Relaxed structures from a DFT study of Ga on Si's site at the Frank partial of interstitial type in Si (Fd-3m)

They can include metastable forms and reference structures, such as a clean host or a free molecule. Learned potentials proposed many of the starting structures, and made any amorphous part.

The defect in the dipole's cell (GaSi623, charge -1), relaxed in r2SCAN:
624
Lattice="20.0514 -20.3168 -0.0005 20.2121 20.3168 -0.0013 0 0 15.3992" pbc="T T T"
Si 25.357 -12.389 0.02
Si 18.646 -9.761 0.018
Si 14.116 -9.164 0.003
Si 20.894 -9.012 0.038
Si 14.134 -6.773 0.042
Si 25.564 6.789 0.04
Si 18.797 9.021 0.038
Si 25.578 9.18 0.001
Si 21.046 9.771 0.016
Si 14.334 12.403 0.02
Si 25.373 -10.046 0.057
Si 27.657 -9.514 0.101
Si 27.654 -7.131 0.116
Si 20.919 -6.662 0.078
Si 29.918 -6.547 0.129
Si 23.195 -5.972 0.098
Si 16.368 -5.899 0.067
Si 23.247 -3.6 0.137
Si 16.383 -3.519 0.117
Si 11.799 -2.813 0.12
Si 18.66 -2.738 0.128
Si 21.039 2.749 0.126
Si 27.919 2.859 0.104
Si 23.318 3.529 0.115
Si 16.451 3.605 0.139
Si 23.33 5.91 0.064
Si 16.494 5.981 0.099
Si 9.776 6.564 0.131
Si 18.774 6.67 0.078
Si 12.041 7.146 0.118
Si 12.037 9.528 0.101
Si 14.321 10.06 0.058
Si 29.931 -4.15 0.178
Si 25.523 -2.876 0.161
Si 18.71 -0.365 0.191
Si 20.985 0.376 0.19
Si 14.165 2.895 0.167
Si 9.757 4.167 0.176
Si 25.505 -0.465 0.265
Si 14.174 0.473 0.279
Si 11.914 -0.295 0.425
Ga 27.792 0.335 0.453
Si 8.301 -1.339 1.472
Si 31.368 1.335 1.474
Si 6.014 -1.135 1.597
Si 33.659 1.149 1.6
Si 19.746 -19.146 1.75
Si 35.846 -1.943 1.738
Si 33.737 -1.113 1.658
Si 5.954 1.126 1.655
Si 3.845 1.957 1.738
Si 37.811 1.979 1.732
Si 22.089 18.35 1.731
Si 19.942 19.159 1.749
Si 17.559 -15.996 1.836
Si 6.386 -4.768 1.839
Si 8.504 -3.635 1.839
Si 31.182 3.64 1.828
Si 33.299 4.776 1.839
Si 22.13 16.009 1.834
Si 24.118 -16.06 1.868
Si 19.754 -15.204 1.854
Si 13.078 -13.213 1.866
Si 26.442 -13.249 1.944
Si 19.753 -12.872 1.897
Si 15.26 -12.235 1.887
Si 21.987 -12.143 1.919
Si 15.271 -9.877 1.925
Si 10.807 -9.576 1.891
Si 17.499 -9.019 1.946
Si 10.855 -7.197 1.888
Si 33.328 -4.727 1.897
Si 35.624 -4.243 1.868
Si 6.362 4.742 1.897
Si 28.837 7.214 1.887
Si 22.194 9.031 1.945
Si 28.885 9.591 1.891
Si 24.422 9.89 1.923
Si 17.704 12.156 1.918
Si 24.429 12.247 1.886
Si 19.939 12.885 1.896
Si 26.613 13.223 1.865
Si 13.251 13.264 1.944
Si 19.936 15.216 1.853
Si 28.739 -10.436 2.029
Si 22.01 -9.808 1.96
Si 24.285 -9.178 1.985
Si 30.999 -7.489 2.038
Si 24.309 -6.815 2.019
Si 17.517 -6.657 1.988
Si 26.588 -6.19 2.044
Si 12.976 -6.033 1.97
Si 19.779 -5.881 2.006
Si 12.967 -3.596 2.035
Si 19.814 -3.517 2.048
Si 15.227 -2.737 2.049
Si 24.48 2.744 2.041
Si 19.884 3.529 2.047
Si 26.74 3.622 2.015
Si 19.916 5.893 2.006
Si 26.713 6.052 1.976
Si 13.107 6.21 2.046
Si 22.179 6.668 1.985
Si 15.387 6.829 2.021
Si 8.694 7.501 2.041
Si 15.408 9.192 1.985
Si 17.684 9.82 1.96
Si 10.955 10.449 2.029
Si 26.628 -3.782 2.075
Si 22.101 -2.785 2.064
Si 22.118 -0.407 2.13
Si 17.569 0.422 2.123
Si 17.596 2.799 2.067
Si 10.792 3.158 2.136
Si 13.07 3.802 2.082
Si 28.911 -3.146 2.154
Si 15.303 -0.341 2.176
Si 24.382 0.344 2.159
Si 28.847 -0.721 2.446
Si 10.877 0.72 2.425
Si 8.827 -0.068 3.334
Si 30.877 0.072 3.358
Si 5.036 -1.926 3.544
Si 34.648 1.936 3.544
Si 32.552 -1.583 3.586
Si 2.882 -1.158 3.647
Si 36.804 1.171 3.646
Si 7.154 1.597 3.575
Si 20.759 -18.342 3.679
Si 36.844 -1.143 3.663
Si 2.845 1.156 3.663
Si 18.93 18.356 3.679
Si 20.831 -16 3.774
Si 23.047 -15.261 3.796
Si 16.463 -15.23 3.766
Si 16.429 -12.908 3.808
Si 23.078 -12.948 3.841
Si 18.641 -12.1 3.826
Si 11.954 -10.236 3.816
Si 9.706 -6.542 3.803
Si 5.182 -4.216 3.755
Si 9.727 -4.151 3.787
Si 32.248 -3.869 3.821
Si 7.445 3.883 3.819
Si 29.965 4.16 3.78
Si 34.507 4.227 3.753
Si 29.987 6.551 3.799
Si 32.12 7.716 3.794
Si 27.738 10.25 3.816
Si 21.05 12.112 3.824
Si 27.783 12.614 3.795
Si 23.262 12.921 3.807
Si 16.614 12.961 3.84
Si 23.226 15.243 3.765
Si 16.643 15.275 3.796
Si 18.859 16.013 3.773
Si 25.357 -12.389 3.869
Si 25.373 -10.046 3.907
Si 18.648 -9.759 3.867
Si 14.114 -9.167 3.853
Si 20.896 -9.008 3.888
Si 14.133 -6.775 3.892
Si 20.923 -6.657 3.927
Si 23.202 -5.967 3.947
Si 16.367 -5.9 3.917
Si 23.328 5.91 3.914
Si 16.494 5.981 3.949
Si 18.774 6.67 3.927
Si 25.559 6.795 3.892
Si 18.797 9.021 3.888
Si 25.576 9.185 3.854
Si 21.046 9.771 3.866
Si 14.321 10.059 3.908
Si 14.335 12.403 3.869
Si 27.657 -9.514 3.951
Si 27.655 -7.132 3.965
Si 29.923 -6.56 3.984
Si 29.937 -4.169 4.029
Si 23.247 -3.59 3.986
Si 16.381 -3.519 3.967
Si 25.533 -2.879 4.01
Si 11.798 -2.813 3.97
Si 18.659 -2.738 3.977
Si 18.703 -0.365 4.044
Si 20.976 0.377 4.042
Si 21.038 2.75 3.976
Si 27.893 2.819 3.956
Si 14.165 2.895 4.016
Si 23.32 3.527 3.957
Si 16.451 3.605 3.989
Si 9.757 4.167 4.026
Si 9.776 6.564 3.981
Si 12.04 7.145 3.968
Si 12.037 9.527 3.951
Si 25.527 -0.457 4.113
Si 14.174 0.473 4.129
Si 11.914 -0.295 4.275
Si 27.797 0.293 4.276
Si 8.301 -1.339 5.322
Si 31.399 1.347 5.331
Si 6.013 -1.135 5.447
Si 33.746 -1.114 5.515
Si 5.954 1.126 5.505
Si 33.684 1.148 5.456
Si 19.746 -19.146 5.599
Si 35.853 -1.945 5.593
Si 3.844 1.957 5.588
Si 37.811 1.979 5.582
Si 22.088 18.351 5.581
Si 19.942 19.159 5.6
Si 24.118 -16.06 5.718
Si 17.56 -15.996 5.685
Si 19.754 -15.203 5.703
Si 13.079 -13.212 5.716
Si 19.754 -12.872 5.747
Si 15.261 -12.234 5.737
Si 10.807 -9.578 5.74
Si 10.854 -7.198 5.737
Si 6.385 -4.767 5.69
Si 33.331 -4.729 5.747
Si 35.626 -4.245 5.719
Si 8.503 -3.635 5.689
Si 31.187 3.645 5.684
Si 6.362 4.742 5.747
Si 33.305 4.778 5.689
Si 28.839 7.208 5.734
Si 28.885 9.587 5.739
Si 24.428 12.249 5.737
Si 19.938 12.885 5.745
Si 26.612 13.224 5.715
Si 19.936 15.216 5.702
Si 22.13 16.01 5.683
Si 26.442 -13.25 5.793
Si 21.988 -12.142 5.768
Si 15.272 -9.876 5.775
Si 22.011 -9.807 5.81
Si 24.286 -9.178 5.834
Si 17.5 -9.019 5.796
Si 17.518 -6.657 5.837
Si 12.976 -6.034 5.82
Si 26.717 6.044 5.816
Si 22.178 6.668 5.835
Si 22.193 9.031 5.795
Si 15.409 9.192 5.834
Si 17.684 9.82 5.809
Si 24.42 9.892 5.775
Si 17.704 12.156 5.768
Si 13.252 13.262 5.795
Si 28.74 -10.436 5.879
Si 31.002 -7.495 5.892
Si 24.309 -6.814 5.869
Si 26.589 -6.195 5.894
Si 19.78 -5.881 5.856
Si 26.626 -3.786 5.928
Si 12.966 -3.596 5.885
Si 19.814 -3.517 5.898
Si 22.102 -2.786 5.914
Si 15.226 -2.737 5.899
Si 24.47 2.748 5.894
Si 17.595 2.799 5.917
Si 19.884 3.529 5.896
Si 26.732 3.604 5.875
Si 13.07 3.801 5.932
Si 19.915 5.893 5.856
Si 13.107 6.208 5.896
Si 15.387 6.828 5.87
Si 8.694 7.501 5.89
Si 10.956 10.445 5.882
Si 28.905 -3.144 5.983
Si 22.126 -0.408 5.97
Si 15.3 -0.341 6.028
Si 17.565 0.422 5.975
Si 24.396 0.35 6.015
Si 10.791 3.158 5.985
Si 28.814 -0.701 6.281
Si 10.877 0.719 6.274
Si 8.826 -0.068 7.184
Si 30.864 0.083 7.193
Si 5.037 -1.925 7.394
Si 32.537 -1.583 7.43
Si 7.154 1.597 7.424
Si 34.657 1.939 7.402
Si 20.759 -18.342 7.529
Si 2.882 -1.157 7.497
Si 36.848 -1.142 7.518
Si 2.845 1.156 7.513
Si 36.811 1.171 7.5
Si 18.933 18.355 7.531
Si 20.831 -16 7.624
Si 23.048 -15.261 7.646
Si 16.465 -15.229 7.616
Si 5.181 -4.214 7.605
Si 9.727 -4.152 7.637
Si 29.966 4.161 7.634
Si 34.509 4.229 7.605
Si 32.12 7.716 7.644
Si 27.783 12.612 7.644
Si 23.225 15.245 7.614
Si 16.645 15.274 7.647
Si 18.861 16.013 7.624
Si 16.43 -12.907 7.658
Si 23.078 -12.947 7.69
Si 25.358 -12.389 7.719
Si 18.642 -12.099 7.675
Si 11.954 -10.236 7.666
Si 18.649 -9.758 7.717
Si 14.114 -9.167 7.703
Si 20.897 -9.008 7.738
Si 14.133 -6.775 7.741
Si 9.706 -6.543 7.652
Si 32.248 -3.87 7.669
Si 7.444 3.882 7.668
Si 29.985 6.552 7.65
Si 25.563 6.785 7.739
Si 18.796 9.021 7.738
Si 25.578 9.179 7.701
Si 21.045 9.771 7.716
Si 27.739 10.247 7.665
Si 21.049 12.112 7.674
Si 14.336 12.402 7.72
Si 23.261 12.924 7.656
Si 16.615 12.96 7.691
Si 25.373 -10.046 7.757
Si 27.657 -9.515 7.801
Si 27.654 -7.132 7.816
Si 20.923 -6.657 7.777
Si 29.919 -6.552 7.829
Si 23.202 -5.967 7.798
Si 16.367 -5.9 7.766
Si 23.245 -3.591 7.838
Si 16.382 -3.519 7.817
Si 11.798 -2.813 7.819
Si 18.66 -2.738 7.827
Si 21.037 2.75 7.826
Si 27.892 2.825 7.816
Si 23.317 3.529 7.814
Si 16.451 3.605 7.838
Si 23.328 5.91 7.764
Si 16.493 5.981 7.798
Si 9.776 6.564 7.83
Si 18.772 6.67 7.777
Si 12.041 7.142 7.818
Si 12.038 9.523 7.801
Si 14.322 10.058 7.758
Si 29.935 -4.154 7.874
Si 25.532 -2.882 7.864
Si 18.71 -0.365 7.89
Si 20.987 0.377 7.889
Si 14.164 2.895 7.867
Si 9.757 4.166 7.876
Si 25.518 -0.459 7.974
Si 14.17 0.473 7.979
Si 11.912 -0.295 8.125
Si 27.78 0.305 8.128
Si 8.301 -1.339 9.172
Si 31.388 1.349 9.18
Si 6.014 -1.135 9.297
Si 33.676 1.148 9.303
Si 35.842 -1.943 9.441
Si 33.731 -1.114 9.364
Si 5.954 1.126 9.355
Si 3.844 1.957 9.438
Si 37.814 1.98 9.435
Si 22.09 18.351 9.432
Si 19.748 -19.146 9.451
Si 17.561 -15.995 9.535
Si 6.385 -4.767 9.539
Si 8.504 -3.635 9.538
Si 31.186 3.647 9.539
Si 33.305 4.78 9.539
Si 22.13 16.01 9.534
Si 19.944 19.159 9.451
Si 24.117 -16.06 9.568
Si 19.755 -15.203 9.553
Si 13.079 -13.211 9.567
Si 26.442 -13.25 9.643
Si 19.754 -12.872 9.596
Si 15.262 -12.234 9.587
Si 21.988 -12.143 9.618
Si 15.272 -9.876 9.624
Si 10.807 -9.577 9.59
Si 17.5 -9.019 9.645
Si 10.854 -7.198 9.586
Si 33.33 -4.728 9.597
Si 35.625 -4.244 9.568
Si 6.361 4.741 9.597
Si 28.839 7.208 9.586
Si 22.193 9.031 9.643
Si 28.885 9.588 9.589
Si 24.42 9.893 9.62
Si 17.704 12.156 9.619
Si 24.428 12.249 9.583
Si 19.939 12.885 9.596
Si 26.613 13.224 9.563
Si 13.251 13.262 9.644
Si 19.936 15.216 9.553
Si 28.74 -10.437 9.729
Si 22.01 -9.807 9.66
Si 24.285 -9.179 9.684
Si 31.001 -7.496 9.735
Si 24.308 -6.815 9.72
Si 17.518 -6.657 9.687
Si 26.589 -6.196 9.745
Si 12.976 -6.034 9.67
Si 19.78 -5.881 9.706
Si 12.966 -3.596 9.734
Si 19.814 -3.517 9.748
Si 15.226 -2.737 9.749
Si 24.469 2.748 9.748
Si 19.884 3.529 9.747
Si 26.731 3.605 9.737
Si 19.914 5.893 9.705
Si 26.716 6.044 9.669
Si 13.107 6.209 9.747
Si 22.177 6.668 9.685
Si 15.387 6.828 9.721
Si 8.693 7.5 9.74
Si 15.409 9.192 9.685
Si 17.684 9.82 9.66
Si 10.956 10.444 9.727
Si 26.625 -3.788 9.781
Si 28.906 -3.147 9.836
Si 22.102 -2.786 9.767
Si 22.124 -0.409 9.822
Si 17.566 0.422 9.821
Si 17.595 2.799 9.766
Si 10.791 3.158 9.835
Si 13.07 3.801 9.782
Si 15.301 -0.341 9.875
Si 24.393 0.351 9.876
Si 28.811 -0.704 10.12
Si 10.876 0.719 10.125
Si 8.826 -0.068 11.034
Si 30.855 0.088 11.047
Si 5.038 -1.926 11.244
Si 32.526 -1.58 11.282
Si 2.884 -1.158 11.347
Si 36.804 1.171 11.348
Si 7.154 1.597 11.274
Si 34.648 1.938 11.251
Si 20.76 -18.342 11.38
Si 36.842 -1.143 11.365
Si 2.846 1.156 11.363
Si 18.929 18.356 11.379
Si 20.831 -16 11.474
Si 23.047 -15.262 11.496
Si 16.465 -15.23 11.466
Si 16.429 -12.908 11.508
Si 23.078 -12.948 11.54
Si 18.642 -12.099 11.525
Si 11.954 -10.236 11.516
Si 9.706 -6.542 11.501
Si 5.182 -4.216 11.455
Si 9.727 -4.151 11.486
Si 32.246 -3.87 11.517
Si 7.445 3.883 11.518
Si 29.964 4.162 11.488
Si 34.509 4.229 11.455
Si 29.986 6.553 11.502
Si 32.12 7.717 11.495
Si 25.576 9.186 11.546
Si 27.739 10.25 11.513
Si 21.05 12.112 11.524
Si 27.783 12.614 11.493
Si 23.262 12.921 11.506
Si 16.614 12.961 11.54
Si 23.226 15.242 11.464
Si 16.643 15.275 11.497
Si 18.859 16.013 11.473
Si 25.357 -12.39 11.569
Si 25.372 -10.047 11.607
Si 18.648 -9.759 11.567
Si 14.114 -9.167 11.552
Si 20.896 -9.009 11.588
Si 14.133 -6.775 11.591
Si 20.922 -6.658 11.628
Si 23.201 -5.968 11.649
Si 16.367 -5.9 11.616
Si 23.327 5.912 11.613
Si 16.494 5.981 11.649
Si 18.774 6.669 11.627
Si 25.558 6.797 11.586
Si 18.797 9.021 11.588
Si 21.046 9.771 11.566
Si 14.321 10.059 11.607
Si 14.335 12.403 11.57
Si 27.656 -9.517 11.65
Si 27.653 -7.135 11.667
Si 29.92 -6.563 11.671
Si 29.937 -4.174 11.721
Si 23.246 -3.591 11.689
Si 16.381 -3.519 11.667
Si 25.533 -2.882 11.718
Si 11.799 -2.813 11.669
Si 18.659 -2.738 11.677
Si 18.704 -0.365 11.737
Si 20.976 0.377 11.737
Si 21.037 2.75 11.676
Si 27.893 2.821 11.677
Si 14.165 2.895 11.716
Si 23.318 3.53 11.669
Si 16.451 3.605 11.689
Si 9.757 4.167 11.726
Si 9.776 6.564 11.68
Si 12.04 7.145 11.668
Si 12.037 9.527 11.651
Si 25.52 -0.458 11.831
Si 14.174 0.473 11.829
Si 11.914 -0.295 11.974
Si 27.789 0.29 11.981
Si 8.302 -1.339 13.022
Si 31.375 1.353 13.039
Si 6.014 -1.135 13.147
Si 33.728 -1.111 13.212
Si 5.955 1.126 13.205
Si 33.664 1.151 13.154
Si 19.746 -19.146 13.3
Si 35.839 -1.942 13.289
Si 3.845 1.957 13.288
Si 37.811 1.979 13.283
Si 22.089 18.35 13.281
Si 19.943 19.159 13.299
Si 24.118 -16.06 13.418
Si 17.559 -15.996 13.385
Si 19.753 -15.204 13.403
Si 13.08 -13.21 13.416
Si 19.752 -12.873 13.446
Si 15.262 -12.233 13.436
Si 10.807 -9.575 13.44
Si 10.855 -7.197 13.436
Si 6.386 -4.768 13.389
Si 33.327 -4.727 13.447
Si 35.623 -4.243 13.418
Si 8.504 -3.635 13.389
Si 31.187 3.655 13.393
Si 6.362 4.742 13.447
Si 33.305 4.781 13.388
Si 28.837 7.214 13.435
Si 28.885 9.591 13.437
Si 24.43 12.247 13.435
Si 19.939 12.885 13.445
Si 26.613 13.223 13.414
Si 19.936 15.216 13.402
Si 22.13 16.009 13.384
Si 26.442 -13.249 13.493
Si 21.987 -12.144 13.468
Si 15.272 -9.875 13.474
Si 22.009 -9.809 13.51
Si 24.284 -9.18 13.534
Si 17.499 -9.019 13.495
Si 17.518 -6.657 13.537
Si 12.976 -6.033 13.52
Si 26.712 6.055 13.508
Si 22.178 6.669 13.536
Si 22.194 9.031 13.494
Si 15.408 9.192 13.534
Si 17.684 9.82 13.51
Si 24.422 9.89 13.472
Si 17.704 12.156 13.468
Si 13.25 13.263 13.493
Si 28.739 -10.436 13.579
Si 30.998 -7.489 13.589
Si 24.307 -6.818 13.57
Si 26.586 -6.196 13.593
Si 19.779 -5.882 13.556
Si 26.63 -3.79 13.632
Si 12.967 -3.596 13.584
Si 19.814 -3.518 13.597
Si 22.101 -2.786 13.617
Si 15.227 -2.737 13.599
Si 24.476 2.746 13.599
Si 17.595 2.799 13.616
Si 19.884 3.529 13.597
Si 26.734 3.629 13.589
Si 13.07 3.802 13.632
Si 19.916 5.893 13.555
Si 13.107 6.21 13.596
Si 15.387 6.829 13.57
Si 8.694 7.501 13.59
Si 10.954 10.449 13.58
Si 28.913 -3.154 13.669
Si 22.118 -0.408 13.663
Si 15.303 -0.341 13.726
Si 24.378 0.346 13.728
Si 17.569 0.422 13.673
Si 10.792 3.158 13.685
Si 28.808 -0.759 13.947
Si 10.877 0.72 13.974
Si 8.827 -0.068 14.884
Si 30.832 0.062 14.882
Si 5.037 -1.926 15.094
Si 32.527 -1.581 15.132
Si 7.155 1.597 15.124
Si 34.647 1.936 15.1
Si 20.759 -18.343 15.229
Si 2.882 -1.158 15.196
Si 36.844 -1.143 15.211
Si 2.845 1.155 15.212
Si 36.803 1.171 15.197
Si 18.93 18.356 15.227
Si 20.831 -16 15.323
Si 23.047 -15.261 15.346
Si 16.462 -15.231 15.316
Si 5.182 -4.216 15.304
Si 9.727 -4.152 15.337
Si 29.959 4.195 15.333
Si 34.507 4.227 15.305
Si 32.124 7.726 15.344
Si 27.784 12.612 15.344
Si 23.226 15.242 15.314
Si 16.642 15.275 15.346
Si 18.859 16.013 15.323
Si 16.428 -12.909 15.358
Si 23.078 -12.948 15.39
Si 18.64 -12.101 15.375
Si 11.956 -10.23 15.366
Si 9.706 -6.542 15.352
Si 32.244 -3.869 15.369
Si 7.445 3.883 15.368
Si 29.995 6.571 15.351
Si 27.739 10.248 15.365
Si 21.05 12.112 15.374
Si 23.262 12.921 15.356
Si 16.614 12.961 15.39
